Relaxed structures: amorphous SiO2/HfO2 with an oxide layer of 75% Ag and 25% La

Each slab has the added oxide between SiO2 below and HfO2 above. Learned potentials melted, quenched and relaxed it. DFT then relaxed only its middle, for up to 12 steps.

A slab (Ag6Hf24La2O102Si24), relaxed in r2SCAN:
158
Lattice="10.5 0 0 0 10.5 0 0 0 29" pbc="T T F"
O 2.688 8.373 5.381
O 5.634 8.903 5.421
O 8.114 7.74 5.478
O 8.917 5.226 5.713
O 0.233 7.231 5.703
O 9.83 2.774 5.926
O 7.098 3.295 6.13
O 2.514 5.866 6.051
Si 9.237 6.753 6.141
Si 4.132 8.754 6.083
O 1.936 1.716 6.202
Si 1.753 7.309 6.229
Si 7.04 8.724 6.225
O 4.581 2.198 6.391
Si 8.638 3.799 6.427
O 4.945 4.82 6.372
O 7.721 10.191 6.444
O 3.812 10.216 6.691
O 10.269 0.332 6.797
Si 0.407 1.832 6.753
Si 5.612 3.394 6.795
Si 3.354 1.25 6.902
Si 3.883 5.871 6.946
O 4.424 7.41 6.971
Si 8.854 0.055 7.557
O 6.888 8.104 7.747
O 9.16 6.843 7.764
O 1.863 7.658 7.848
O 8.757 3.938 8.053
O 0.353 2.418 8.291
O 8.46 1.379 8.407
O 5.71 3.415 8.399
O 3.043 1.366 8.471
O 3.432 5.638 8.501
Si 8.254 7.881 8.618
O 9.001 9.326 8.601
Si 9.342 2.672 8.885
Si 2.546 6.866 9.126
O 2.34 3.514 9.352
Si 2.445 1.968 9.819
O 6.352 5.429 9.83
Si 5.587 4 9.916
O 3.402 7.945 9.998
O 7.9 7.466 10.133
O 1.809 5.972 10.271
O 9.625 2.985 10.446
Si 2.589 4.526 10.553
O 1.169 1.602 10.739
O 6.398 2.849 10.684
O 3.73 1.757 10.815
O 4.215 4.463 10.764
Si 6.817 6.524 10.906
Si 4.141 8.259 11.419
O 5.542 7.391 11.491
O 4.492 9.833 11.493
O 8.05 0.851 11.582
Si 0.344 2.863 11.652
O 1.66 3.948 11.756
Si 6.978 1.943 11.903
Si 4.245 0.848 12.012
O 7.631 5.728 12.072
Ag 0.445 5.968 12.471
Ag 9.636 10.319 12.479
O 9.811 4.058 12.612
O 5.649 1.308 12.65
O 3.147 8.051 12.695
O 7.41 3.139 12.94
Si 8.273 4.495 12.956
O 0.627 2.024 13.126
O 3.278 0.979 13.316
O 1.252 10.003 13.421
O 0.732 7.586 13.759
Si 1.993 8.538 13.806
Si 1.725 1.024 13.876
O 8.273 4.907 14.492
Ag 7.682 6.897 14.734
Ag 6.014 3.476 14.902
La 5.23 10.091 15.088
La 10.383 3.402 15.242
O 2.738 8.758 15.225
Ag 8.94 10.083 15.155
O 1.735 1.47 15.405
O 7.208 8.749 15.427
O 6.296 1.356 15.676
Ag 10.289 7.102 15.683
O 9.088 1.623 15.842
O 1.283 5.247 15.762
O 3.428 0.028 17.238
Hf 7.545 1.836 17.153
O 6.171 3.588 17.212
O 5.634 9.581 17.177
O 0.876 3.201 17.347
O 8.727 3.662 17.316
O 6.109 6.745 17.348
O 3.35 6.789 17.333
Hf 2.398 8.668 17.314
O 3.38 3.336 17.36
O 8.641 6.783 17.38
Hf 2.146 5.022 17.51
Hf 7.281 8.505 17.645
O 0.902 10.17 17.636
O 8.233 10.351 17.603
Hf 2.052 1.522 17.664
Hf 7.298 5.152 17.831
O 0.839 7.565 17.833
O 5.917 1.52 18.683
Hf 4.783 3.298 18.817
Hf 9.813 0.016 18.874
Hf 10.043 3.353 18.899
O 0.664 5.123 18.931
Hf 4.726 6.815 18.88
Hf 9.945 6.769 18.934
Hf 4.796 10.336 18.853
O 0.653 1.609 19.188
O 8.646 1.742 19.244
O 3.368 8.647 19.207
O 3.4 1.585 19.324
O 3.419 5.103 19.332
O 5.918 5.063 19.264
O 6.028 8.526 19.286
O 8.922 8.599 19.31
O 8.645 5.11 19.404
O 4.563 3.368 21.001
O 9.814 3.361 21.003
O 4.569 6.861 21.001
O 9.818 6.863 21
O 4.568 10.359 21.004
O 9.817 10.36 21.003
O 2.038 3.361 21.198
O 7.288 3.362 21.197
O 2.044 6.864 21.193
O 7.293 6.863 21.2
O 2.041 10.362 21.198
O 7.291 10.361 21.195
Hf 3.154 1.612 21.488
Hf 8.405 1.612 21.487
Hf 3.157 5.113 21.485
Hf 8.405 5.112 21.486
Hf 3.16 8.613 21.487
Hf 8.409 8.612 21.488
Hf 0.568 3.361 22.587
Hf 5.817 3.362 22.585
Hf 0.575 6.862 22.582
Hf 5.822 6.862 22.587
Hf 0.572 10.36 22.587
Hf 5.825 10.36 22.585
O 1.718 1.611 23.014
O 4.528 1.618 22.956
O 6.968 1.61 23.01
O 9.777 1.613 22.96
O 1.718 5.112 23.008
O 4.525 5.115 22.962
O 6.967 5.111 23.011
O 9.778 5.115 22.957
O 1.724 8.61 23.01
O 4.533 8.611 22.961
O 6.974 8.613 23.012
O 9.784 8.613 22.96

A slab (Ag6Hf24La2O102Si24), relaxed in r2SCAN:
158
Lattice="10.5 0 0 0 10.5 0 0 0 29" pbc="T T F"
O 8.064 9.692 5.459
O 6.904 7.275 5.7
O 8.141 2.042 5.901
O 1.685 6.778 5.97
O 9.667 7.594 5.975
O 1.143 9.414 5.964
O 4.306 6.373 6.097
Si 8.178 8.204 6.164
O 1.596 1.596 6.278
O 2.412 4.269 6.338
Si 8.206 0.493 6.454
Si 0.683 7.931 6.498
Si 2.838 5.842 6.624
O 10.346 3.455 6.653
Si 0.858 0.258 6.846
Si 5.647 7.048 6.753
Si 1.409 3.101 6.911
O 9.749 0.4 6.968
Si 8.802 3.103 6.977
O 8.108 4.556 7.152
O 6.993 0.261 7.549
O 5.395 8.51 7.482
O 7.948 8.412 7.785
O 6.148 6.028 7.901
O 0.767 7.976 8.128
O 2.857 6.079 8.218
Si 6.639 9.309 8.217
O 8.52 2.298 8.374
O 1.36 10.481 8.369
O 1.627 2.932 8.498
Si 7.375 5.182 8.469
Si 0.899 9.18 9.219
O 6.852 3.969 9.403
O 8.392 6.044 9.401
O 3.745 3.942 9.521
Si 3.604 5.525 9.522
O 6.157 9.375 9.718
Si 7.683 2.632 9.75
Si 2.492 2.927 9.859
O 6.642 1.456 10.016
O 10.023 9.54 9.993
O 4.867 6.32 10.163
O 3.11 1.528 10.331
O 2.055 8.764 10.264
O 0.142 5.798 10.746
Si 6.428 0.062 10.774
Si 9.078 6.239 10.864
O 1.566 3.606 11.005
O 2.73 5.879 10.998
O 8.483 2.885 11.163
O 8.924 7.728 11.44
Si 9.281 9.318 11.441
O 7.796 10.078 11.463
Si 1.298 5.083 11.629
Si 4.202 6.566 11.637
O 5.108 0.232 11.663
Si 3.682 1.073 11.812
Si 2.411 8.805 11.853
O 8.384 5.333 12.002
O 3.926 8.092 11.952
O 2.655 10.37 12.301
Si 8.164 3.818 12.519
O 10.026 9.939 12.681
O 3.834 2.279 12.796
O 4.766 5.666 12.797
O 1.404 8.072 12.801
O 6.568 3.686 12.941
Ag 8.443 1.159 13.129
O 1.222 5.177 13.196
O 9.129 3.461 13.766
Si 5.728 4.784 13.822
Ag 4.911 9.599 13.942
Ag 10.237 6.822 14.187
O 6.876 5.808 14.34
O 6.672 0.327 14.422
Ag 2.67 3.501 14.474
O 1.184 1.835 14.641
La 1.109 9.988 14.589
Ag 5.12 1.821 14.734
Ag 2.529 6.502 14.652
O 3.215 8.654 14.878
O 4.842 4.269 15.055
O 9.328 0.861 15.345
Hf 10.093 2.607 15.401
O 9.652 8.656 15.481
O 7.034 8.061 15.606
Si 7.327 6.48 15.725
Hf 7.92 9.941 15.699
O 8.786 5.978 16.201
La 4.547 8.356 16.684
O 3.446 6.215 16.919
O 0.819 3.463 16.957
O 6.272 6.066 16.95
O 3.529 2.864 17.121
O 1.082 9.814 17.054
O 6.283 10.217 17.132
O 3.602 10.44 17.085
O 6.07 3.001 17.22
O 8.904 3.111 17.286
Hf 4.608 4.592 17.335
O 0.67 6.611 17.283
Hf 10.189 8.488 17.466
Hf 10.014 4.913 17.596
O 8.841 10.153 17.609
Hf 4.821 1.335 17.715
Hf 2.055 2.976 18.643
Hf 7.428 3.179 18.642
O 8.514 7.913 18.576
Hf 2.231 6.532 18.663
O 3.243 8.257 18.679
Hf 2.238 10.12 18.674
Hf 7.171 6.499 18.826
Hf 7.331 9.797 18.797
O 3.302 4.713 18.899
O 8.515 4.973 18.931
O 0.939 1.317 19.145
O 5.984 4.723 19.137
O 3.51 1.35 19.183
O 6.456 1.273 19.172
O 0.796 4.734 19.174
O 6.046 8.225 19.172
O 0.79 8.351 19.234
O 2.004 3.03 20.849
O 2.008 6.526 20.849
O 2.004 10.023 20.849
O 7.26 3.027 20.858
O 7.259 6.52 20.854
O 7.253 10.029 20.856
O 4.729 3.026 21.043
O 9.981 6.529 21.046
O 9.974 10.026 21.041
O 9.98 3.03 21.054
O 4.732 6.526 21.051
O 4.728 10.029 21.051
Hf 0.59 1.276 21.329
Hf 5.844 1.278 21.34
Hf 0.595 4.78 21.335
Hf 5.846 4.775 21.337
Hf 0.594 8.28 21.331
Hf 5.842 8.277 21.337
Hf 3.256 3.026 22.433
Hf 8.508 3.027 22.444
Hf 3.256 6.525 22.437
Hf 8.509 6.526 22.439
Hf 3.253 10.026 22.436
Hf 8.508 10.025 22.438
O 1.957 1.276 22.802
O 7.21 1.28 22.817
O 1.958 4.781 22.812
O 7.211 4.776 22.815
O 1.961 8.278 22.806
O 7.213 8.276 22.808
O 4.399 1.281 22.861
O 9.652 1.272 22.857
O 4.401 4.772 22.856
O 9.654 4.781 22.862
O 4.402 8.275 22.862
O 9.655 8.279 22.859

A slab (Ag6Hf24La2O102Si24), relaxed in r2SCAN:
158
Lattice="10.5 0 0 0 10.5 0 0 0 29" pbc="T T F"
O 3.106 8.949 5.286
O 0.48 10.253 5.315
O 5.95 8.423 5.437
O 4.925 0.256 5.767
O 8.492 9.428 5.874
O 8.967 1.576 6.015
Si 4.584 9.181 5.964
Si 1.683 9.349 6.009
O 7.892 6.78 6.112
Si 9.61 0.079 6.194
Si 7.364 8.308 6.281
O 0.907 7.991 6.403
O 6.48 2.259 6.53
O 8.209 4.13 6.706
O 10.202 5.732 6.825
Si 8.014 2.541 6.938
Si 5.309 1.259 6.971
Si 8.597 5.654 7.056
O 3.987 2.076 7.339
O 2.145 10.183 7.321
Si 0.682 6.831 7.481
O 4.511 8.769 7.558
O 10.131 0.107 7.751
O 2.105 6.207 7.853
O 7.072 8.589 7.865
O 5.833 0.377 8.233
Si 1.116 0.447 8.314
O 1.533 2.036 8.299
O 8.243 2.182 8.509
Si 3.064 2.583 8.537
Si 5.747 9.278 8.503
O 3.358 4.165 8.605
O 8.265 6.064 8.606
O 0.012 7.313 8.886
Si 2.675 5.5 9.172
O 3.844 6.489 9.736
Si 9.16 6.925 9.673
O 1.326 10.367 9.745
O 3.449 1.896 9.952
O 5.291 8.785 9.969
Si 8.135 1.766 10.105
O 8.61 8.334 10.228
O 1.682 5.122 10.386
O 8.951 0.395 10.451
O 6.622 1.512 10.722
Si 4.19 7.764 10.678
O 8.749 2.949 11.042
O 9.499 6.031 10.964
O 2.752 8.522 10.967
Si 1.714 9.736 11.145
Si 9.182 9.49 11.226
Si 3.099 1.865 11.523
O 0.253 9.292 11.694
Si 1.952 4.657 11.921
O 2.45 0.44 11.971
O 1.997 2.996 11.966
O 4.827 7.321 12.077
Si 6.033 1.735 12.237
O 4.488 2.254 12.223
Si 9.703 5.8 12.542
O 3.238 5.242 12.623
O 8.346 9.312 12.595
Si 8.512 3.158 12.668
O 0.614 5.021 12.782
O 6.884 2.974 12.894
Ag 6.054 5.534 12.921
O 8.558 4.768 13.01
Ag 5.506 9.127 13.016
O 6.083 0.592 13.337
O 9.627 7.142 13.416
O 9.534 2.314 13.53
Ag 3.263 7.536 13.742
Si 8.438 8.215 13.818
O 7.053 7.42 13.993
Ag 3.874 4.676 14.526
La 1.127 2.642 14.561
O 2.987 1.218 14.842
O 8.829 9.039 15.139
O 1.933 8.385 15.178
La 5.422 1.476 15.548
Ag 1.412 6.356 15.62
O 7.691 1.474 15.739
O 0.523 0.705 15.811
Ag 6.669 6.522 15.836
Hf 2.38 10.161 15.882
Hf 9.103 0.273 15.999
O 0.91 4.297 16.06
O 4.391 9.702 16.132
O 4.588 3.708 16.152
O 2.52 2.738 17.845
O 9.577 2.739 17.84
O 6.581 5.751 17.778
O 5.852 0.67 17.865
O 8.962 10.166 17.93
O 2.676 10.451 17.912
O 2.623 5.36 17.98
O 9.645 5.37 18.024
Hf 0.845 4.017 18.058
Hf 4.169 3.961 18.094
Hf 4.597 9.612 18.113
O 6.161 3.254 18.193
O 6.502 8.673 18.322
Hf 7.978 4.064 18.41
Si 7.889 9.341 18.859
O 4.263 7.767 19.003
O 1.014 7.69 19.083
Hf 2.493 1.338 19.439
Hf 6.149 6.731 19.401
Hf 9.709 1.409 19.485
Hf 2.636 6.643 19.49
Hf 9.918 6.641 19.523
O 8.409 7.97 19.525
Hf 6.034 1.698 19.552
O 0.817 2.608 19.652
O 4.214 2.606 19.672
O 7.972 2.576 19.813
O 4.553 5.38 19.836
O 7.719 0.011 19.977
O 0.792 0.141 19.97
O 4.385 0.079 19.961
O 0.945 5.256 19.975
O 7.835 5.369 19.98
O 2.637 1.24 21.605
O 6.138 1.239 21.608
O 9.638 1.24 21.608
O 2.639 6.492 21.614
O 6.138 6.487 21.611
O 9.641 6.492 21.61
O 2.641 3.964 21.803
O 6.14 3.961 21.805
O 9.641 3.964 21.808
O 2.641 9.212 21.806
O 6.141 9.211 21.802
O 9.639 9.212 21.805
Hf 0.891 5.079 22.095
Hf 4.391 5.078 22.093
Hf 7.891 5.076 22.093
Hf 0.889 10.327 22.089
Hf 4.392 10.325 22.088
Hf 7.891 10.327 22.091
Hf 2.64 2.489 23.19
Hf 6.14 2.489 23.194
Hf 9.64 2.489 23.194
Hf 2.639 7.741 23.198
Hf 6.14 7.74 23.195
Hf 9.639 7.74 23.195
O 0.89 1.194 23.561
O 4.39 1.193 23.559
O 7.891 1.193 23.565
O 0.893 3.634 23.618
O 4.39 3.635 23.618
O 7.889 3.635 23.62
O 0.889 6.446 23.569
O 4.392 6.444 23.567
O 7.89 6.444 23.564
O 0.889 8.888 23.618
O 4.391 8.886 23.619
O 7.888 8.886 23.619

A slab (Ag6Hf24La2O102Si24), relaxed in r2SCAN:
158
Lattice="10.5 0 0 0 10.5 0 0 0 29" pbc="T T F"
O 5.563 3.87 5.301
O 8.309 4.967 5.315
O 2.836 3.386 5.535
O 0.028 6.51 5.575
O 0.514 9.245 5.691
O 0.252 3.848 5.799
O 1.137 1.319 5.993
Si 7.028 4.199 6.003
Si 9.777 5.136 6.037
O 6.629 0.207 6.196
O 9.182 0.542 6.214
O 7.637 2.713 6.211
Si 4.324 3.213 6.177
O 4.456 1.588 6.306
Si 1.472 2.885 6.272
Si 0.607 7.782 6.405
O 4.326 9.26 6.355
Si 0.201 0.11 6.526
Si 5.103 0.162 6.747
Si 7.81 1.194 6.711
O 2.194 7.564 6.723
O 6.644 5.121 7.298
Si 3.623 8.075 7.294
O 4.559 6.758 7.507
O 4.365 4.037 7.6
O 9.522 5.233 7.624
O 10.154 7.907 7.728
O 1.792 2.909 7.863
Si 5.218 5.362 8.066
O 0.399 10.289 8.147
O 7.838 1.337 8.313
O 5.194 0.178 8.355
O 3.38 8.829 8.719
Si 10.381 8.952 8.96
Si 9.729 4.782 9.121
O 9.348 3.234 9.318
O 0.827 4.969 9.339
Si 1.866 3.726 9.399
Si 4.569 9.644 9.471
O 5.612 5.285 9.598
Si 8.446 1.948 9.661
O 8.971 8.458 9.732
O 5.589 8.444 9.916
O 3.225 4.452 10.034
O 8.816 5.731 10.021
O 0.719 9.331 10.319
O 9.364 0.847 10.428
O 7.165 2.419 10.499
O 1.328 2.824 10.635
Si 8.756 7.173 10.729
Si 4.597 4.916 10.803
O 4.093 10.371 10.843
Si 10.42 10.426 11.245
Si 5.754 7.658 11.332
O 7.3 7.224 11.452
O 4.714 6.382 11.594
O 5.158 3.673 11.675
O 9.972 7.116 11.8
Si 6.357 2.578 11.876
O 0.986 0.815 12.054
Si 0.974 2.451 12.194
O 5.861 1.093 12.303
Si 4.791 10.369 12.335
O 5.487 8.845 12.45
O 9.626 9.624 12.394
O 9.962 2.885 12.736
O 7.339 3.127 13.01
Si 10.175 8.194 13.007
O 2.082 2.79 13.285
O 1.209 8.293 13.522
O 3.957 10.492 13.681
Si 8.721 2.875 13.846
O 9.078 7.879 14.121
Ag 1.875 0.413 14.289
Ag 1.582 4.397 14.442
Ag 7.948 9.885 14.375
O 8.559 1.512 14.716
Ag 5.664 8.503 14.845
O 8.715 4.049 14.958
O 0.906 6.053 15.395
Hf 1.836 7.761 15.392
Ag 4.693 0.757 15.55
La 9.05 6.259 15.698
Ag 10.125 0.35 15.819
O 3.701 8.315 15.935
O 7.184 7.8 16.214
O 0.451 8.866 16.158
La 7.509 2.997 17.101
O 5.255 1.762 17.353
O 9.554 1.96 17.597
O 5.554 4.446 17.735
O 9.367 4.621 17.741
O 2.034 7.328 17.686
O 2.175 2.069 17.782
O 2.226 4.541 17.859
O 9.282 7.302 17.857
O 5.66 9.525 17.86
O 2.167 9.849 17.936
O 9.141 9.84 17.895
Hf 3.779 8.607 17.961
Hf 7.532 8.562 17.99
Hf 3.9 3.205 18.16
Hf 0.502 3.269 18.22
Hf 0.413 8.57 18.242
O 7.359 1.736 19.093
O 4.143 6.955 19.072
O 7.203 6.991 19.178
Hf 5.679 0.566 19.274
Hf 9.154 0.764 19.34
Hf 9.178 5.849 19.348
Hf 2.214 5.95 19.283
Hf 2.193 0.728 19.389
Hf 5.752 5.608 19.378
O 4.007 1.83 19.617
O 0.48 7.049 19.645
O 0.441 1.886 19.696
O 3.927 4.502 19.825
O 0.438 4.557 19.811
O 7.501 4.57 19.838
O 3.918 9.786 19.778
O 7.413 9.812 19.816
O 0.416 9.863 19.821
O 2.185 0.458 21.463
O 5.69 0.456 21.463
O 9.188 0.46 21.464
O 2.194 5.709 21.477
O 5.693 5.708 21.477
O 9.195 5.713 21.483
O 2.189 3.182 21.668
O 5.692 3.181 21.665
O 9.191 3.185 21.672
O 2.193 8.429 21.66
O 5.691 8.427 21.661
O 9.192 8.431 21.669
Hf 0.443 9.547 21.945
Hf 3.942 9.545 21.943
Hf 7.441 9.545 21.947
Hf 0.442 4.3 21.964
Hf 3.941 4.297 21.957
Hf 7.441 4.299 21.962
Hf 5.689 1.707 23.05
Hf 2.188 1.707 23.051
Hf 9.188 1.707 23.053
Hf 2.195 6.962 23.058
Hf 5.692 6.961 23.059
Hf 9.194 6.964 23.065
O 0.437 0.412 23.42
O 3.94 0.414 23.415
O 7.438 0.412 23.419
O 0.449 5.666 23.44
O 3.945 5.665 23.432
O 7.442 5.666 23.437
O 0.439 2.853 23.486
O 3.939 2.855 23.48
O 7.438 2.854 23.484
O 0.446 8.11 23.479
O 3.943 8.11 23.479
O 7.44 8.109 23.48

A slab (Ag6Hf24La2O102Si24), relaxed in r2SCAN:
158
Lattice="10.5 0 0 0 10.5 0 0 0 29" pbc="T T F"
O 8.124 0.929 5.355
O 7.974 6.078 5.499
O 0.269 1.223 5.627
O 9.106 3.44 5.555
O 7.489 8.835 5.572
O 5.513 0.102 5.668
Si 9.298 1.867 5.993
Si 7.098 10.354 6.017
O 2.879 0.58 6.167
O 4.642 2.486 6.26
Si 8.251 4.642 6.277
O 5.643 7.14 6.292
Si 7.268 7.373 6.252
O 1.047 9.253 6.432
Si 1.318 0.357 6.547
O 6.774 4.021 6.477
O 4.247 4.987 6.514
Si 4.408 0.924 6.551
O 2.831 7.26 6.611
Si 5.257 3.793 6.946
Si 4.265 6.544 6.934
Si 1.547 7.996 7.338
O 7.22 0.104 7.628
O 9.171 1.807 7.613
O 0.276 7.023 7.62
O 9.016 5.047 7.667
O 8.074 7.434 7.686
O 4.71 0.629 8.141
O 1.049 0.831 8.084
Si 9.333 6.546 8.241
O 5.75 8.758 8.445
O 5.366 3.629 8.559
O 4.401 6.579 8.556
O 2.059 8.61 8.745
Si 6.03 10.327 8.682
Si 10.263 1.562 8.765
O 2.837 3.448 9.118
O 0.24 3.009 9.353
Si 5.208 7.66 9.491
O 9.457 0.673 9.794
O 9.174 6.785 9.849
Si 4.393 3.58 9.852
O 6.158 0.135 10.223
Si 1.667 3.018 10.186
O 6.547 7.211 10.307
Si 2.479 8.282 10.298
O 4.109 8.325 10.476
Ag 9.187 3.861 10.633
O 2.091 6.756 10.716
O 5.164 2.479 10.806
O 4.08 4.874 10.822
Si 8.064 7.582 10.785
O 1.732 1.554 10.856
O 8.384 9.165 10.954
Si 8.914 0.188 11.225
O 1.545 4.229 11.241
O 1.786 9.414 11.204
Si 6.007 1.196 11.458
Si 2.66 5.428 11.502
O 7.726 1.232 11.744
Si 1.405 0.327 11.946
O 10.238 0.289 12.157
O 7.896 4.346 12.15
O 8.207 7.04 12.303
O 5.371 0.719 12.809
O 2.734 5.62 13.071
Si 8.151 5.592 13.089
O 2.125 0.572 13.316
Ag 7.81 2.518 13.777
Ag 7.096 8.383 14.001
O 9.427 5.575 14.113
O 6.935 5.758 14.189
Ag 4.765 5.944 14.175
Ag 10.429 1.042 14.739
La 4.05 0.44 14.816
O 10.073 9.48 14.923
La 1.275 5.133 14.991
O 0.104 3.035 15.168
Ag 7.728 0.285 15.361
O 5.718 8.964 15.533
O 3.201 6.273 15.732
O 2.312 9.274 15.696
O 5.871 1.74 15.8
O 7.956 3.474 15.807
O 2.952 2.221 15.918
Hf 8.18 5.586 15.859
Si 0.73 8.958 15.879
O 0.762 7.362 16.212
O 8.067 7.51 16.438
Hf 9.726 3.033 16.924
O 9.823 5.073 17.011
Hf 2.98 7.688 16.976
Hf 6.264 2.99 17.207
Si 2.779 2.857 17.366
O 1.463 3.884 17.408
O 6.957 5.055 17.404
Hf 6.068 8.5 17.453
O 0.379 9.496 17.462
O 4.224 9.5 17.529
O 7.675 9.902 17.571
O 4.169 3.782 17.686
O 4.769 6.961 17.918
Hf 9.144 8.347 17.971
O 7.99 2.281 18.059
O 10.495 1.738 18.227
O 2.692 1.611 18.48
O 2.28 6.595 18.516
O 5.692 1.612 18.714
O 7.373 7.538 18.841
Hf 0.713 5.311 18.927
Hf 4.103 5.372 19.048
O 9.811 6.84 19.014
Hf 0.765 0.248 19.065
Hf 4.159 0.261 19.086
Hf 7.494 0.631 19.119
Hf 7.808 5.633 19.171
O 9.431 4.361 19.584
O 5.961 4.663 19.64
O 2.458 9.715 19.615
O 5.941 9.712 19.557
O 9.395 9.84 19.552
O 2.434 4.391 19.692
O 0.689 0.378 21.234
O 4.189 0.385 21.231
O 7.689 0.385 21.233
O 0.693 5.627 21.238
O 4.189 5.636 21.236
O 7.688 5.637 21.238
O 0.691 3.102 21.428
O 4.19 3.11 21.431
O 7.693 3.111 21.426
O 0.689 8.351 21.419
O 4.19 8.358 21.433
O 7.689 8.358 21.431
Hf 2.44 4.223 21.721
Hf 5.941 4.227 21.716
Hf 9.443 4.225 21.72
Hf 2.438 9.472 21.712
Hf 5.939 9.475 21.718
Hf 9.44 9.474 21.714
Hf 0.689 1.634 22.819
Hf 4.189 1.637 22.817
Hf 7.69 1.641 22.815
Hf 0.69 6.889 22.817
Hf 4.189 6.887 22.822
Hf 7.689 6.89 22.823
O 2.438 0.342 23.184
O 5.937 0.347 23.188
O 9.438 0.344 23.186
O 2.438 2.784 23.249
O 5.942 2.787 23.241
O 9.44 2.786 23.246
O 2.442 5.594 23.192
O 5.938 5.596 23.19
O 9.44 5.596 23.191
O 2.434 8.036 23.244
O 5.94 8.038 23.25
O 9.443 8.038 23.242

A slab (Ag6Hf24La2O102Si24), relaxed in r2SCAN:
158
Lattice="10.5 0 0 0 10.5 0 0 0 29" pbc="T T F"
O 7.371 4.934 5.381
O 4.651 5.591 5.353
O 1.428 1.684 5.628
O 9.384 2.866 5.623
O 2.756 3.813 5.589
O 6.246 7.569 5.568
O 9.777 0.232 5.893
Si 6.162 5.963 5.87
O 4.251 1.66 6.055
Si 10.389 1.69 6.197
O 6.855 2.518 6.233
Si 8.045 3.649 6.209
Si 3.29 5.213 6.172
O 2.093 6.323 6.184
O 6.211 10.37 6.194
Si 2.782 2.344 6.277
O 8.3 8.687 6.341
O 0.492 8.458 6.531
Si 6.706 8.83 6.514
Si 5.757 1.38 6.668
Si 9.676 9.382 6.776
Si 1.117 7.121 7.223
O 6.214 5.723 7.476
O 8.59 4.231 7.649
O 3.717 4.89 7.702
O 10.267 6.33 7.708
O 10.495 1.789 7.828
O 2.528 2.356 7.896
O 6.161 8.542 8.011
O 5.701 1.542 8.281
O 9.468 9.701 8.347
O 0.676 4.146 8.513
Si 9.78 4.975 8.475
Si 5.046 5.304 8.507
O 2.06 7.514 8.494
Si 1.121 2.605 8.67
O 5.484 4.016 9.346
Si 5.288 8.203 9.324
O 4.871 6.626 9.429
O 3.883 9.032 9.463
Si 5.886 2.487 9.577
O 1.351 9.832 9.556
Si 2.359 8.552 9.663
Si 10.227 9.811 9.836
O 9.139 5.23 9.905
O 1.299 2.24 10.223
O 7.397 2.352 10.238
O 6.223 8.66 10.523
O 9.829 0.686 10.656
O 10.073 8.546 10.91
O 5.192 1.929 10.977
O 2.029 7.707 11.015
Si 0.173 1.922 11.356
Si 9.348 4.918 11.464
Si 6.723 1.762 11.637
O 9.961 3.384 11.709
Si 0.587 7.564 11.809
O 7.03 0.227 11.915
O 10.442 6.049 11.934
Si 6.104 9.389 11.958
O 7.904 4.992 12.178
Ag 2.861 0.477 12.365
O 4.585 9.681 12.405
O 0.826 1.448 12.773
O 7.117 2.6 12.943
O 6.865 8.354 12.914
O 2.886 4.276 13.024
Ag 3.951 7.812 13.229
O 1.042 7.967 13.304
Si 7.223 4.163 13.432
O 5.652 4.571 13.709
Ag 9.731 0.176 13.906
Si 4.046 4.616 14.074
La 1.152 3.558 14.38
Si 7.402 8.494 14.443
O 8.258 4.325 14.643
O 3.805 6.161 14.644
O 8.488 7.321 14.614
O 7.913 9.977 14.804
Hf 1.486 7.4 15.19
O 3.575 3.685 15.35
O 6.083 8.152 15.349
O 0.38 5.748 15.378
Hf 8.772 5.92 15.944
O 0.386 8.787 15.858
Ag 6.335 0.024 16.318
Hf 5.014 6.83 16.338
O 3.095 7.844 16.441
O 1.225 2.998 16.567
O 6.785 5.671 16.565
Hf 3.267 3.643 17.38
O 8.902 4.307 17.401
O 9.101 7.314 17.472
O 5.228 2.951 17.574
O 4.586 10.282 17.592
O 4.443 5.343 17.7
Hf 10.315 9.023 17.735
O 8.834 10.39 17.765
O 1.794 5.006 17.94
O 1.6 10.212 17.878
Hf 6.843 4.067 17.976
O 5.238 7.721 18.141
Hf 0.138 3.77 18.16
Hf 3.245 8.956 18.236
Ag 7.207 8.684 18.345
O 1.113 7.753 18.584
O 2.803 2.303 18.817
O 7.468 2.384 18.915
La 5.148 1.234 19.248
O 10.397 2.118 19.203
Hf 1.561 0.871 19.507
Hf 8.648 0.868 19.482
Hf 4.87 6.228 19.54
Ag 8.756 6.684 19.521
Hf 1.716 6.178 19.579
O 6.606 5.04 19.698
O 3.331 7.512 19.741
O 0.058 4.936 19.901
O 3.393 4.942 20.049
O 10.359 10.119 19.964
O 3.247 10.23 19.972
O 6.979 10.293 20.013
O 5.116 0.895 21.644
O 8.625 0.898 21.642
O 1.622 6.145 21.647
O 5.119 6.146 21.647
O 8.622 6.149 21.644
O 1.621 0.897 21.65
O 1.62 3.623 21.84
O 5.117 3.625 21.836
O 8.618 3.626 21.837
O 1.622 8.872 21.838
O 5.118 8.874 21.842
O 8.621 8.878 21.838
Hf 3.368 4.744 22.131
Hf 6.868 4.743 22.13
Hf 10.369 4.743 22.13
Hf 3.369 9.993 22.136
Hf 6.869 9.992 22.129
Hf 10.373 9.994 22.131
Hf 1.619 2.159 23.232
Hf 5.117 2.158 23.225
Hf 8.619 2.157 23.225
Hf 1.62 7.408 23.23
Hf 5.119 7.407 23.23
Hf 8.62 7.41 23.227
O 3.37 0.87 23.604
O 6.87 0.868 23.595
O 10.37 0.869 23.602
O 3.369 6.118 23.602
O 6.871 6.119 23.599
O 10.37 6.12 23.598
O 3.369 3.311 23.658
O 6.866 3.308 23.651
O 10.367 3.31 23.655
O 3.368 8.56 23.662
O 6.87 8.559 23.655
O 10.37 8.561 23.656
